Relaxed structures from a DFT study of Ni on C's site in C (Fd-3m)

They can include metastable forms and reference structures, such as a clean host or a free molecule. Learned potentials proposed many of the starting structures, and made any amorphous part.

A periodic cell (C255Ni, charge +1, net moment 1 μB), relaxed in HSE06:
256
Lattice="-7.0907 7.0907 7.0907 7.0907 -7.0907 7.0907 7.0907 7.0907 -7.0907" pbc="T T T"
C 7.091 7.088 -7.083
C 6.202 6.2 -6.197
C 7.088 5.319 -5.315
C 5.316 7.089 -5.313
C 6.203 4.43 -4.429
C 4.43 6.203 -4.428
C 6.202 7.978 -4.43
C 3.545 3.545 -3.544
C 7.09 3.545 -3.545
C 5.317 5.317 -3.544
C 3.546 7.092 -3.544
C 5.316 8.863 -3.545
C 2.66 2.66 -2.658
C 6.204 2.658 -2.659
C 4.432 4.431 -2.658
C 7.977 4.432 -2.661
C 2.662 6.208 -2.658
C 6.204 6.204 -2.659
C 4.431 7.978 -2.66
C 3.545 1.774 -1.773
C 7.09 1.773 -1.773
C 1.777 3.548 -1.77
C 5.318 3.544 -1.774
C 8.866 3.544 -1.774
C 3.546 5.319 -1.773
C 7.091 5.316 -1.774
C 1.773 7.093 -1.773
C 5.317 7.09 -1.774
C 3.544 8.864 -1.776
C 10.62 1.759 -1.741
C 2.659 0.89 -0.887
C 6.203 0.889 -0.888
C 9.727 0.875 -0.858
C 13.292 0.879 -0.87
C 0.901 2.664 -0.868
C 4.432 2.66 -0.887
C 7.977 2.657 -0.886
C 11.523 2.654 -0.874
C 2.662 4.434 -0.883
C 6.205 4.428 -0.89
C 0.888 6.209 -0.883
C 4.432 6.204 -0.889
C 2.657 7.979 -0.89
C 3.544 0.006 -0.005
C 7.088 0.003 0.001
C 10.631 -0.011 0.017
C 1.778 1.773 0.007
C 5.317 1.774 -0.001
C 8.853 1.771 0.012
C 12.409 1.769 0.009
C 0.002 3.548 0.008
C 3.546 3.545 0.001
C 7.091 3.544 -0.002
C 1.774 5.32 0.002
C 5.317 5.312 -0.006
C 0 7.093 0.002
C 3.545 7.091 -0.003
C 1.763 8.865 -0.012
C 2.654 -0.876 0.881
C 6.202 -0.879 0.882
C 9.744 -0.892 0.897
C 0.886 0.888 0.89
C 4.43 0.89 0.885
C 7.971 0.886 0.893
C 11.52 0.883 0.895
C -0.886 2.66 0.892
C 2.662 2.66 0.89
C 6.204 2.658 0.886
C 9.748 2.657 0.89
C 0.888 4.435 0.891
C 4.432 4.429 0.886
C 7.979 4.427 0.884
C -0.886 6.208 0.89
C 2.661 6.206 0.888
C 6.21 6.188 0.87
C 0.886 7.979 0.887
C 4.432 7.982 0.874
C -0.888 9.748 0.888
C 2.636 9.761 0.859
C 0.88 11.526 0.883
C 3.529 8.877 1.741
C 3.54 -1.755 1.762
C 7.091 -1.765 1.77
C 10.635 -1.777 1.779
C 1.77 0.004 1.773
C 5.316 0.005 1.771
C 8.86 0 1.777
C -0.001 1.773 1.776
C 3.546 1.774 1.774
C 7.087 1.773 1.775
C 10.635 1.772 1.776
C -1.773 3.546 1.775
C 1.773 3.545 1.775
C 5.318 3.543 1.772
C 8.863 3.544 1.774
C 0 5.32 1.775
C 3.545 5.314 1.774
C 7.092 5.311 1.77
C -1.773 7.092 1.774
C 1.776 7.092 1.774
C 5.316 7.077 1.76
C 0 8.863 1.773
C -1.774 10.63 1.78
C 1.763 10.643 1.766
C 2.636 -2.631 2.648
C 9.75 -2.66 2.663
C 6.201 -2.643 2.652
C 0.88 -0.88 2.659
C 4.429 -0.878 2.655
C 7.976 -0.882 2.661
C 2.658 0.889 2.659
C 6.202 0.888 2.66
C 9.748 0.886 2.661
C -2.66 2.659 2.66
C 0.885 2.659 2.661
C 4.431 2.658 2.66
C 7.976 2.658 2.66
C -0.887 4.433 2.66
C 2.657 4.428 2.661
C 6.204 4.427 2.659
C -2.659 6.205 2.659
C 0.886 6.205 2.661
C 4.432 6.192 2.664
C 7.991 6.187 2.655
C -0.886 7.978 2.66
C 2.661 7.983 2.665
C -2.659 9.747 2.662
C 0.885 9.751 2.658
C 3.529 -3.513 3.532
C 7.102 -3.529 3.542
C 1.763 -1.761 3.544
C 5.318 -1.764 3.542
C 8.868 -1.766 3.546
C -0.003 0.002 3.546
C 3.544 0.004 3.545
C 7.09 0.003 3.546
C 1.771 1.773 3.546
C 5.316 1.773 3.546
C 8.862 1.773 3.546
C -3.545 3.545 3.545
C -0.003 3.543 3.545
C 3.544 3.542 3.547
C 7.09 3.543 3.545
C -1.773 5.319 3.544
C 1.763 5.306 3.547
C 5.318 5.309 3.549
C 8.868 5.311 3.546
C 0 7.091 3.545
C 7.102 7.075 3.549
C -1.773 8.863 3.546
C 1.773 8.863 3.546
Ni 5.202 8.864 3.545
C 3.53 7.059 3.559
C 4.432 -2.647 4.427
C 7.991 -2.641 4.437
C 2.657 -0.883 4.43
C 6.204 -0.881 4.432
C 0.885 0.887 4.431
C 4.431 0.887 4.432
C 7.976 0.888 4.432
C -0.889 2.659 4.43
C 2.658 2.657 4.432
C 6.202 2.657 4.431
C 9.748 2.659 4.43
C -2.66 4.434 4.429
C 0.88 4.426 4.432
C 4.429 4.424 4.436
C 7.976 4.428 4.431
C -0.888 6.206 4.43
C 2.636 6.177 4.443
C 6.201 6.188 4.439
C -2.659 7.98 4.429
C 0.885 7.976 4.433
C 2.661 9.744 4.426
C 6.306 -4.338 4.526
C 4.324 7.802 4.607
C 7.102 -5.321 5.334
C 5.316 -3.532 5.332
C 3.545 -1.769 5.318
C 7.092 -1.765 5.321
C 1.773 0.001 5.316
C 5.318 0.002 5.319
C -0.001 1.773 5.316
C 3.546 1.772 5.317
C 7.087 1.773 5.316
C -1.774 3.548 5.313
C 1.77 3.541 5.318
C 5.316 3.541 5.321
C 8.86 3.545 5.314
C -3.547 5.323 5.312
C -0.003 5.318 5.316
C 3.54 5.301 5.33
C 7.091 5.311 5.321
C -5.318 7.091 5.318
C -1.774 7.097 5.312
C 1.763 7.084 5.325
C 5.313 7.037 5.372
C 2.661 -2.661 6.203
C 6.21 -2.643 6.221
C 0.888 -0.889 6.2
C 4.432 -0.884 6.205
C -0.886 0.886 6.199
C 2.662 0.885 6.201
C 6.204 0.887 6.205
C -2.662 2.663 6.197
C 0.886 2.658 6.201
C 4.43 2.656 6.207
C 7.971 2.659 6.198
C -4.437 4.438 6.195
C -0.889 4.437 6.197
C 2.654 4.422 6.211
C 6.202 4.424 6.209
C -2.661 6.217 6.192
C 0.88 6.201 6.208
C 4.427 6.162 6.247
C 7.974 6.205 6.204
C 3.545 -3.546 7.095
C 1.774 -1.774 7.089
C 5.317 -1.766 7.098
C 0.002 -0.003 7.084
C 3.546 0 7.09
C -1.773 1.776 7.082
C 1.778 1.773 7.084
C 5.317 1.771 7.092
C 0 3.548 7.084
C 3.544 3.539 7.096
C 7.088 3.543 7.09
C -3.551 3.557 7.074
C -5.321 5.321 7.088
C -1.774 5.34 7.069
C 1.77 5.315 7.094
C 5.316 5.296 7.113
C -2.664 4.475 7.935
C 4.432 -2.658 7.98
C 2.662 -0.889 7.975
C 0.901 0.882 7.96
C 4.432 0.886 7.978
C -0.89 2.666 7.961
C 2.659 2.656 7.978
C 0.884 4.431 7.978
C 4.43 4.419 7.99
C 0.011 1.776 8.848
C -1.778 3.6 8.81
C 3.546 -1.773 8.864
C 1.777 -0.003 8.861
C 3.545 1.771 8.864
C 1.773 3.545 8.864
C -2.768 2.835 9.575
C 2.662 -2.663 9.749
C -0.784 0.792 9.657
C 2.66 0.885 9.749
C 0.891 2.659 9.75
C 3.545 0.001 10.635
C 1.774 1.773 10.636
C 2.659 -0.885 11.519
C 0.891 0.887 11.522

A periodic cell (C255Ni), relaxed in r2SCAN:
256
Lattice="-7.1195 7.1195 7.1195 7.1195 -7.1195 7.1195 7.1195 7.1195 -7.1195" pbc="T T T"
C 7.12 7.115 -7.109
C 6.228 6.22 -6.217
C 7.118 5.339 -5.335
C 5.338 7.115 -5.332
C 6.23 4.446 -4.445
C 4.448 6.226 -4.444
C 6.227 8.009 -4.447
C 3.557 3.557 -3.557
C 7.123 3.558 -3.558
C 5.339 5.337 -3.557
C 3.56 7.119 -3.558
C 5.338 8.899 -3.559
C 6.232 2.669 -2.67
C 4.449 4.448 -2.668
C 8.013 4.449 -2.672
C 2.671 6.232 -2.669
C 6.23 6.228 -2.669
C 4.449 8.009 -2.67
C 3.557 1.782 -1.782
C 7.123 1.781 -1.781
C 1.778 3.561 -1.779
C 5.34 3.558 -1.781
C 8.911 3.556 -1.784
C 3.559 5.339 -1.78
C 7.121 5.337 -1.781
C 1.78 7.121 -1.78
C 5.339 7.119 -1.781
C 3.559 8.901 -1.784
C 10.675 1.749 -1.74
C 2.667 0.894 -0.892
C 6.23 0.894 -0.894
C 9.77 0.879 -0.86
C 13.345 0.874 -0.87
C 0.896 2.669 -0.878
C 4.449 2.671 -0.891
C 8.013 2.667 -0.891
C 11.57 2.661 -0.877
C 6.231 4.447 -0.893
C 2.67 4.451 -0.888
C 0.891 6.232 -0.888
C 4.45 6.229 -0.892
C 2.668 8.011 -0.894
C 3.557 0.01 -0.008
C 7.118 0.005 -0.001
C 10.675 -0.018 0.023
C 1.781 1.781 0.005
C 5.339 1.783 -0.002
C 8.891 1.776 0.013
C 12.46 1.773 0.01
C 0 3.561 0.005
C 3.559 3.559 0
C 7.121 3.558 -0.002
C 1.781 5.341 0.002
C 5.339 5.335 -0.004
C 0.002 7.121 0.003
C 3.561 7.122 -0.003
C 7.119 7.118 -0.004
C 1.771 8.903 -0.013
C -0.002 10.674 0.001
C 2.665 -0.877 0.883
C 6.228 -0.878 0.881
C 9.785 -0.897 0.903
C 0.889 0.89 0.895
C 4.448 0.895 0.886
C 8.004 0.891 0.897
C 11.567 0.884 0.9
C -0.891 2.669 0.895
C 2.67 2.67 0.892
C 6.23 2.67 0.889
C 9.788 2.668 0.894
C 4.449 4.447 0.89
C 8.011 4.447 0.888
C 0.891 4.451 0.893
C -0.889 6.233 0.893
C 2.675 6.232 0.892
C 6.23 6.218 0.879
C 0.894 8.012 0.891
C 4.451 8.018 0.878
C -0.889 9.785 0.894
C 2.65 9.801 0.861
C 0.885 11.572 0.888
C 3.556 8.93 1.74
C 3.556 -1.756 1.763
C 7.12 -1.769 1.776
C 10.677 -1.788 1.79
C 1.777 0.006 1.78
C 5.338 0.007 1.776
C 8.897 0 1.786
C -0.001 1.78 1.783
C 3.559 1.782 1.78
C 7.116 1.78 1.783
C 10.678 1.778 1.784
C -1.78 3.56 1.782
C 1.779 3.559 1.781
C 5.339 3.558 1.779
C 8.899 3.558 1.781
C 0.002 5.342 1.781
C 3.561 5.335 1.782
C 7.119 5.335 1.779
C -1.779 7.121 1.782
C 1.791 7.123 1.784
C 5.338 7.112 1.774
C 0.003 8.898 1.782
C -1.781 10.668 1.791
C 1.774 10.687 1.773
C 9.787 -2.672 2.675
C 2.65 -2.639 2.659
C 6.226 -2.649 2.654
C 0.884 -0.883 2.671
C 4.447 -0.879 2.664
C 8.009 -0.885 2.671
C 2.669 0.893 2.67
C 6.227 0.893 2.67
C 9.788 0.89 2.673
C -2.67 2.67 2.671
C 0.888 2.669 2.671
C 4.449 2.669 2.67
C 8.008 2.669 2.671
C 2.668 4.445 2.672
C 6.229 4.444 2.671
C -0.89 4.451 2.67
C 0.894 6.23 2.672
C 4.45 6.216 2.678
C 8.016 6.217 2.671
C -0.888 8.01 2.671
C 2.687 8.019 2.681
C -2.67 9.784 2.675
C 0.894 9.791 2.669
C 3.554 -3.518 3.529
C 7.118 -3.549 3.556
C 1.771 -1.766 3.556
C 5.341 -1.769 3.554
C 8.901 -1.775 3.561
C -0.003 0.002 3.56
C 3.559 0.004 3.559
C 7.118 0.003 3.56
C 1.779 1.78 3.56
C 5.338 1.78 3.56
C 8.898 1.78 3.56
C -0.003 3.557 3.56
C 3.559 3.555 3.562
C 7.118 3.557 3.56
C -1.78 5.342 3.557
C 1.771 5.326 3.564
C 5.341 5.329 3.566
C 8.901 5.335 3.559
C 0.003 7.121 3.559
C 3.554 7.077 3.591
C 7.118 7.109 3.564
C -1.78 8.899 3.56
C 1.79 8.899 3.56
Ni 5.112 8.899 3.56
C 4.45 -2.656 4.442
C 8.016 -2.657 4.449
C 2.668 -0.885 4.448
C 6.229 -0.885 4.449
C 0.888 0.89 4.449
C 8.008 0.891 4.449
C -0.892 2.67 4.447
C 6.227 2.667 4.45
C 9.788 2.67 4.447
C 0.884 4.443 4.449
C 8.009 4.445 4.45
C -2.671 4.453 4.445
C -0.889 6.233 4.445
C -2.67 8.014 4.445
C 2.687 9.779 4.44
C 6.297 -4.386 4.511
C 9.786 -4.449 4.45
C 4.449 0.891 4.45
C 2.669 2.667 4.45
C 4.447 4.439 4.456
C 2.65 6.199 4.461
C 6.226 6.208 4.466
C 0.894 8.008 4.451
C 4.381 7.801 4.655
C 7.118 -5.343 5.349
C 5.338 -3.552 5.347
C 3.561 -1.776 5.338
C 7.119 -1.775 5.341
C 1.779 0.001 5.339
C 5.339 0.002 5.341
C -0.001 1.78 5.337
C 3.559 1.778 5.34
C 7.116 1.779 5.338
C -1.781 3.564 5.333
C 1.777 3.554 5.34
C 5.338 3.552 5.344
C 8.897 3.56 5.334
C -3.562 5.348 5.33
C -0.002 5.34 5.335
C 7.12 5.329 5.344
C -1.781 7.131 5.329
C 1.774 7.111 5.348
C 3.556 5.316 5.358
C 5.329 7.036 5.423
C 2.675 -2.672 6.228
C 6.23 -2.659 6.241
C 0.891 -0.892 6.227
C 4.449 -0.887 6.231
C -0.891 0.891 6.225
C 2.67 0.889 6.228
C 6.23 0.89 6.231
C -2.672 2.676 6.22
C 0.889 2.669 6.225
C 4.448 2.664 6.234
C 8.004 2.669 6.223
C 2.665 4.437 6.237
C 6.228 4.437 6.239
C -4.454 4.457 6.217
C -0.892 4.459 6.218
C 0.885 6.227 6.232
C 8.006 6.228 6.231
C -2.67 6.25 6.209
C 4.452 6.168 6.29
C 3.561 -3.562 7.123
C 1.781 -1.782 7.118
C 5.339 -1.775 7.125
C 3.559 0 7.12
C -1.779 1.786 7.11
C 1.781 1.779 7.115
C 5.339 1.777 7.123
C 3.557 3.55 7.128
C -3.564 3.577 7.097
C 0 3.564 7.11
C -5.342 5.343 7.116
C 1.777 5.336 7.124
C -1.783 5.375 7.085
C 5.336 5.305 7.155
C -2.667 4.511 7.949
C 4.45 -2.669 8.012
C 2.67 -0.891 8.009
C 0.896 0.89 7.998
C 4.449 0.889 8.011
C -0.894 2.686 7.99
C 2.667 2.665 8.012
C 4.449 4.429 8.03
C 0.887 4.451 8.009
C -1.791 3.643 8.817
C 3.559 -1.78 8.9
C 1.778 -0.001 8.899
C -0.002 1.784 8.891
C 3.557 1.777 8.902
C 1.776 3.558 8.901
C -2.738 2.878 9.585
C -0.822 0.826 9.729
C 2.671 -2.672 9.789
C 4.449 -0.888 9.788
C 2.667 0.889 9.789
C 0.886 2.67 9.789
C 3.56 -3.56 10.678
C 3.557 0.002 10.677
C 1.774 1.78 10.68
C 2.667 -0.888 11.565
C 0.886 0.889 11.57
C 1.776 0.001 12.458

A periodic cell (C255Ni), relaxed in HSE06:
256
Lattice="-7.0907 7.0907 7.0907 7.0907 -7.0907 7.0907 7.0907 7.0907 -7.0907" pbc="T T T"
C 7.092 7.086 -7.08
C 6.203 6.195 -6.192
C 7.09 5.317 -5.313
C 5.317 7.087 -5.311
C 6.206 4.428 -4.427
C 4.431 6.201 -4.426
C 6.202 7.977 -4.429
C 3.543 3.543 -3.543
C 7.095 3.544 -3.544
C 5.318 5.315 -3.542
C 3.546 7.09 -3.543
C 5.317 8.863 -3.545
C 6.207 2.658 -2.659
C 4.431 4.43 -2.658
C 7.982 4.431 -2.661
C 2.66 6.206 -2.658
C 6.205 6.203 -2.659
C 4.432 7.977 -2.66
C 3.543 1.775 -1.775
C 7.095 1.774 -1.774
C 5.319 3.544 -1.774
C 8.876 3.541 -1.777
C 3.545 5.318 -1.773
C 7.093 5.316 -1.773
C 1.773 7.092 -1.773
C 5.318 7.09 -1.774
C 3.545 8.865 -1.777
C 10.632 1.741 -1.732
C 2.657 0.891 -0.889
C 6.206 0.891 -0.89
C 9.731 0.875 -0.856
C 13.292 0.869 -0.866
C 0.891 2.658 -0.875
C 4.431 2.66 -0.888
C 7.982 2.657 -0.887
C 11.524 2.651 -0.874
C 2.659 4.432 -0.885
C 6.206 4.429 -0.889
C 0.888 6.207 -0.885
C 4.432 6.204 -0.888
C 2.658 7.979 -0.89
C 0.884 13.294 -0.885
C 3.544 0.01 -0.008
C 7.09 0.005 -0.001
C 10.633 -0.018 0.023
C 1.774 1.773 0.004
C 5.318 1.776 -0.003
C 8.855 1.769 0.013
C 12.41 1.766 0.01
C 0 3.546 0.004
C 3.545 3.545 0
C 7.093 3.544 -0.002
C 1.774 5.32 0.002
C 5.318 5.313 -0.004
C 0.002 7.092 0.003
C 3.547 7.093 -0.003
C 1.765 8.867 -0.013
C -0.001 10.631 0.001
C 2.655 -0.874 0.879
C 6.203 -0.874 0.877
C 9.746 -0.894 0.899
C 0.886 0.887 0.891
C 4.431 0.892 0.883
C 7.972 0.887 0.893
C 11.521 0.88 0.896
C -0.886 2.658 0.891
C 2.66 2.659 0.888
C 6.205 2.659 0.885
C 9.749 2.657 0.891
C 0.888 4.433 0.889
C 4.432 4.429 0.886
C 7.978 4.429 0.885
C -0.885 6.207 0.889
C 2.664 6.206 0.889
C 6.205 6.194 0.877
C 0.891 7.979 0.888
C 4.433 7.985 0.874
C -0.885 9.745 0.891
C 2.64 9.761 0.857
C 0.882 11.525 0.884
C 3.541 8.895 1.732
C 7.092 -1.761 1.768
C 10.634 -1.781 1.783
C 3.542 -1.75 1.755
C 1.771 0.006 1.773
C 5.317 0.007 1.769
C 8.862 0 1.778
C -0.001 1.773 1.776
C 3.546 1.774 1.772
C 7.088 1.773 1.775
C 10.636 1.771 1.777
C -1.772 3.546 1.774
C 1.773 3.544 1.774
C 5.318 3.544 1.772
C 8.864 3.544 1.774
C 0.002 5.32 1.774
C 3.547 5.314 1.775
C 7.09 5.314 1.772
C -1.772 7.092 1.774
C 1.785 7.095 1.777
C 5.315 7.084 1.767
C 0.004 8.862 1.774
C -1.773 10.624 1.785
C 1.767 10.644 1.765
C 2.639 -2.628 2.648
C 6.202 -2.638 2.642
C 9.748 -2.662 2.664
C 0.881 -0.879 2.66
C 4.43 -0.876 2.653
C 7.977 -0.881 2.66
C 2.659 0.889 2.659
C 6.203 0.889 2.659
C 9.749 0.886 2.662
C -2.659 2.659 2.66
C 0.885 2.658 2.66
C 4.431 2.658 2.659
C 7.976 2.658 2.66
C -0.886 4.433 2.659
C 2.658 4.427 2.661
C 6.204 4.427 2.66
C -2.659 6.206 2.658
C 0.891 6.205 2.661
C 4.433 6.191 2.668
C 7.982 6.193 2.661
C -0.884 7.978 2.66
C 2.678 7.987 2.67
C -2.659 9.744 2.665
C 0.891 9.751 2.658
C 3.54 -3.502 3.514
C 7.09 -3.535 3.54
C 1.764 -1.759 3.542
C 5.32 -1.762 3.539
C 8.865 -1.768 3.546
C -0.003 0.003 3.546
C 3.545 0.004 3.544
C 7.09 0.003 3.545
C 1.772 1.773 3.546
C 5.317 1.773 3.546
C 8.863 1.773 3.546
C -3.545 3.546 3.544
C -0.003 3.543 3.545
C 3.545 3.541 3.547
C 7.09 3.542 3.546
C -1.772 5.321 3.543
C 1.764 5.304 3.549
C 8.865 5.313 3.545
C 0.004 7.092 3.544
C -1.772 8.863 3.546
C 1.784 8.863 3.546
Ni 5.079 8.864 3.545
C 5.32 5.307 3.552
C 3.54 7.048 3.577
C 7.09 7.08 3.551
C 9.747 -4.431 4.432
C 4.433 -2.646 4.424
C 7.982 -2.648 4.431
C 2.658 -0.882 4.43
C 6.204 -0.882 4.431
C 0.885 0.887 4.431
C 4.431 0.887 4.432
C 7.976 0.887 4.431
C -0.888 2.659 4.429
C 2.659 2.656 4.432
C 6.203 2.656 4.432
C 9.749 2.659 4.429
C -2.66 4.435 4.427
C 0.881 4.425 4.431
C 4.43 4.421 4.438
C 7.977 4.427 4.432
C -0.885 6.208 4.427
C 2.64 6.174 4.443
C 6.202 6.183 4.449
C -2.659 7.982 4.427
C 0.891 7.976 4.433
C 2.678 9.74 4.421
C 6.27 -4.373 4.489
C 4.365 7.766 4.64
C 7.089 -5.324 5.327
C 5.315 -3.538 5.325
C 8.861 -3.545 5.319
C 3.547 -1.768 5.316
C 7.09 -1.768 5.319
C 1.773 0.001 5.317
C 5.318 0.002 5.319
C -0.001 1.773 5.316
C 3.546 1.771 5.319
C 7.088 1.772 5.316
C -1.773 3.55 5.311
C 1.771 3.54 5.318
C 5.317 3.538 5.323
C 8.862 3.545 5.313
C -3.547 5.326 5.309
C -0.001 5.319 5.313
C 3.542 5.295 5.336
C 7.092 5.307 5.323
C -1.773 7.102 5.307
C 1.768 7.083 5.326
C 5.312 7.003 5.405
C 2.664 -2.661 6.203
C 6.205 -2.649 6.214
C 0.888 -0.888 6.202
C 4.432 -0.884 6.205
C -0.886 0.887 6.2
C 2.66 0.886 6.203
C 6.205 0.886 6.206
C -2.661 2.665 6.195
C 0.886 2.659 6.2
C 4.431 2.654 6.208
C 7.972 2.658 6.198
C -4.436 4.439 6.192
C -0.888 4.441 6.193
C 2.655 4.419 6.212
C 6.203 4.419 6.214
C -2.659 6.226 6.183
C 0.883 6.202 6.207
C 4.435 6.142 6.266
C 3.547 -3.548 7.095
C 1.774 -1.774 7.089
C 5.318 -1.768 7.095
C 0 -0.001 7.087
C 3.545 0 7.091
C -1.771 1.779 7.081
C 1.774 1.772 7.087
C 5.318 1.77 7.094
C 3.544 3.535 7.099
C -3.548 3.563 7.068
C 0.002 3.55 7.08
C -5.32 5.322 7.087
C 1.771 5.314 7.095
C 5.316 5.282 7.127
C -1.775 5.354 7.055
C -2.656 4.494 7.916
C 4.432 -2.658 7.979
C 2.659 -0.887 7.977
C 0.891 0.888 7.967
C 4.431 0.885 7.979
C -0.889 2.676 7.957
C 2.657 2.655 7.98
C 0.884 4.433 7.976
C 4.432 4.41 7.999
C -1.779 3.633 8.777
C 3.545 -1.772 8.864
C 1.771 -0.001 8.863
C -0.001 1.778 8.855
C 3.543 1.77 8.866
C 1.769 3.544 8.865
C -2.727 2.871 9.541
C 2.66 -2.661 9.749
C -0.821 0.827 9.693
C 2.656 0.886 9.75
C 0.883 2.66 9.749
C 3.543 0.002 10.634
C 1.768 1.773 10.636
C 2.657 -0.884 11.518
C 0.883 0.885 11.523
C 1.769 0.001 12.408
